Relaxed structures: I41/amd TiO2(112) on I41/a SrMoO4(001)

1 cell of TiO2(112) on 1 of SrMoO4(001), with [11-1] along [100]; the film is strained by +0.7% and −1.2% in the plane and +0.3% along its normal. The learned potential PET-MAD placed the film on the substrate, for up to three pairs of terminations. DFT then relaxed up to 6 Å on each side of the interface, with the rest of the substrate held and the rest of the film rigid, and the same atoms of each slab alone.

The strained slab of I41/amd TiO2(112) alone (32 O and 16 Ti atoms), relaxed in r2SCAN+rVV10:
48
Lattice="5.3917 0 0 0 5.3917 0 0 0 32" pbc="T T F"
O 3.565 0.297 6.896
O 0.868 4.541 6.894
Ti 2.056 0.21 7.88
Ti 4.751 4.623 7.88
O 0.179 0.411 8.918
O 2.874 4.415 8.912
O 2.246 1.776 9.109
O 4.943 3.054 9.109
Ti 0.612 1.79 10.167
Ti 3.308 3.041 10.166
O 4.265 1.741 11.143
O 1.571 3.088 11.145
O 0.945 0.414 11.523
O 3.638 4.423 11.516
Ti 4.625 0.407 12.49
Ti 1.93 4.423 12.492
O 2.919 0.373 13.482
O 0.216 4.443 13.469
O 4.935 1.764 13.841
O 2.244 3.08 13.852
Ti 3.227 1.727 14.832
Ti 0.53 3.103 14.83
O 1.512 1.747 15.81
O 4.215 3.069 15.823
O 3.54 0.384 16.192
O 0.839 4.46 16.182
Ti 1.826 0.407 17.17
Ti 4.523 4.423 17.172
O 2.808 4.443 18.15
O 0.12 0.373 18.163
O 2.135 1.764 18.522
O 4.836 3.08 18.532
Ti 0.427 1.727 19.512
Ti 3.122 3.103 19.511
O 4.116 1.724 20.478
O 1.423 3.106 20.483
O 0.794 0.398 20.856
O 3.488 4.439 20.852
Ti 4.455 0.329 21.831
Ti 1.76 4.501 21.83
O 2.807 0.375 22.875
O 0.11 4.458 22.874
O 4.88 1.701 23.098
O 2.183 3.133 23.1
Ti 3.018 1.94 24.11
Ti 0.322 2.893 24.109
O 1.512 1.833 25.105
O 4.207 3.002 25.103
